Relaxed structures from a DFT study of H2 adsorbed on N/Ti-terminated TiN(100)

They can include metastable forms and reference structures, such as a clean host or a free molecule. Learned potentials proposed many of the starting structures, and made any amorphous part.

A slab (H2N48Ti48), relaxed in rev-vdW-DF2 with the first 48 atoms held:
98
Lattice="10.7848 0 0 -4.148 9.9552 0 0 0 22.5" pbc="T T F"
N 0.01 0 6
Ti 2.084 0.415 6
N 4.158 0.83 6
Ti 6.232 1.244 6
N 8.306 1.659 6
Ti -0.405 2.074 6
N 1.669 2.489 6
Ti 3.743 2.904 6
N 5.817 3.318 6
Ti 7.891 3.733 6
N -0.82 4.148 6
Ti 1.254 4.563 6
N 3.328 4.978 6
Ti 5.402 5.392 6
N 7.476 5.807 6
Ti -1.234 6.222 6
N 0.84 6.637 6
Ti 2.914 7.052 6
N 4.988 7.466 6
Ti 7.062 7.881 6
N -1.649 8.296 6
Ti 0.425 8.711 6
N 2.499 9.126 6
Ti 4.573 9.54 6
Ti 0.01 0 8.115
N 2.084 0.415 8.115
Ti 4.158 0.83 8.115
N 6.232 1.244 8.115
Ti 8.306 1.659 8.115
N -0.405 2.074 8.115
Ti 1.669 2.489 8.115
N 3.743 2.904 8.115
Ti 5.817 3.318 8.115
N 7.891 3.733 8.115
Ti -0.82 4.148 8.115
N 1.254 4.563 8.115
Ti 3.328 4.978 8.115
N 5.402 5.392 8.115
Ti 7.476 5.807 8.115
N -1.234 6.222 8.115
Ti 0.84 6.637 8.115
N 2.914 7.052 8.115
Ti 4.988 7.466 8.115
N 7.062 7.881 8.115
Ti -1.649 8.296 8.115
N 0.425 8.711 8.115
Ti 2.499 9.126 8.115
N 4.573 9.54 8.115
N 0.01 0 10.243
Ti 2.084 0.427 10.229
N 4.157 0.83 10.243
Ti 6.229 1.242 10.22
N 8.308 1.66 10.243
Ti -0.392 2.079 10.233
N 1.669 2.489 10.234
Ti 3.731 2.898 10.233
N 5.815 3.318 10.243
Ti 7.895 3.735 10.22
N -0.819 4.147 10.242
Ti 1.254 4.551 10.229
N 3.328 4.977 10.243
Ti 5.405 5.394 10.221
N 7.477 5.807 10.242
Ti -1.235 6.218 10.22
N 0.839 6.635 10.243
Ti 2.914 7.054 10.221
N 4.988 7.466 10.242
Ti 7.061 7.879 10.221
N -1.649 8.298 10.243
Ti 0.426 8.715 10.22
N 2.498 9.126 10.242
Ti 4.57 9.539 10.221
Ti 4.162 0.826 12.236
Ti 8.305 1.659 12.236
Ti 5.818 3.319 12.236
Ti -0.824 4.152 12.236
Ti 3.33 4.983 12.234
Ti 7.475 5.808 12.236
Ti 0.839 6.638 12.235
Ti 4.988 7.466 12.235
Ti -1.649 8.294 12.235
Ti 2.499 9.125 12.236
Ti -4.14 9.95 12.234
Ti 1.669 2.489 12.266
N 2.085 0.407 12.383
N 6.233 1.244 12.387
N -0.414 2.072 12.391
N 3.752 2.906 12.391
N 7.89 3.733 12.387
N 1.253 4.571 12.383
N 5.402 5.393 12.388
N -1.235 6.223 12.387
N 2.914 7.052 12.388
N 7.061 7.881 12.388
N 0.425 8.71 12.387
N 4.573 9.54 12.388
H 1.298 2.379 14.529
H 2.028 2.602 14.532

A slab (H2N48Ti48), relaxed in rev-vdW-DF2 with the first 48 atoms held:
98
Lattice="10.7848 0 0 -4.148 9.9552 0 0 0 22.5" pbc="T T F"
N 0.01 0 6
Ti 2.084 0.415 6
N 4.158 0.83 6
Ti 6.232 1.244 6
N 8.306 1.659 6
Ti -0.405 2.074 6
N 1.669 2.489 6
Ti 3.743 2.904 6
N 5.817 3.318 6
Ti 7.891 3.733 6
N -0.82 4.148 6
Ti 1.254 4.563 6
N 3.328 4.978 6
Ti 5.402 5.392 6
N 7.476 5.807 6
Ti -1.234 6.222 6
N 0.84 6.637 6
Ti 2.914 7.052 6
N 4.988 7.466 6
Ti 7.062 7.881 6
N -1.649 8.296 6
Ti 0.425 8.711 6
N 2.499 9.126 6
Ti 4.573 9.54 6
Ti 0.01 0 8.115
N 2.084 0.415 8.115
Ti 4.158 0.83 8.115
N 6.232 1.244 8.115
Ti 8.306 1.659 8.115
N -0.405 2.074 8.115
Ti 1.669 2.489 8.115
N 3.743 2.904 8.115
Ti 5.817 3.318 8.115
N 7.891 3.733 8.115
Ti -0.82 4.148 8.115
N 1.254 4.563 8.115
Ti 3.328 4.978 8.115
N 5.402 5.392 8.115
Ti 7.476 5.807 8.115
N -1.234 6.222 8.115
Ti 0.84 6.637 8.115
N 2.914 7.052 8.115
Ti 4.988 7.466 8.115
N 7.062 7.881 8.115
Ti -1.649 8.296 8.115
N 0.425 8.711 8.115
Ti 2.499 9.126 8.115
N 4.573 9.54 8.115
N 0.01 0 10.242
Ti 2.084 0.412 10.221
N 4.158 0.832 10.243
Ti 6.233 1.248 10.22
N 8.306 1.659 10.242
Ti -0.407 2.072 10.221
N 1.669 2.489 10.243
Ti 3.743 2.917 10.233
N 5.816 3.319 10.242
Ti 7.887 3.731 10.22
N -0.818 4.149 10.243
Ti 1.266 4.568 10.229
N 3.328 4.978 10.235
Ti 5.391 5.387 10.229
N 7.475 5.806 10.243
Ti -1.231 6.225 10.22
N 0.84 6.636 10.242
Ti 2.913 7.038 10.233
N 4.987 7.466 10.243
Ti 7.063 7.883 10.221
N -1.649 8.296 10.242
Ti 0.424 8.707 10.22
N 2.499 9.124 10.243
Ti 4.573 9.543 10.221
Ti 0.01 0 12.235
Ti 4.158 0.829 12.235
Ti 8.307 1.659 12.236
Ti 1.665 2.485 12.234
Ti 5.822 3.316 12.236
Ti -0.821 4.148 12.235
Ti 7.478 5.808 12.235
Ti 0.835 6.639 12.236
Ti 4.992 7.47 12.234
Ti -1.65 8.296 12.236
Ti 2.499 9.127 12.235
Ti 3.328 4.978 12.265
N 2.084 0.415 12.387
N 6.233 1.243 12.387
N -0.405 2.074 12.388
N 3.745 2.895 12.391
N 7.892 3.733 12.387
N 1.247 4.561 12.383
N 5.41 5.394 12.383
N -1.236 6.222 12.387
N 2.912 7.06 12.391
N 7.062 7.881 12.388
N 0.424 8.712 12.387
N 4.573 9.541 12.387
H 3.329 4.599 14.534
H 3.327 5.362 14.533
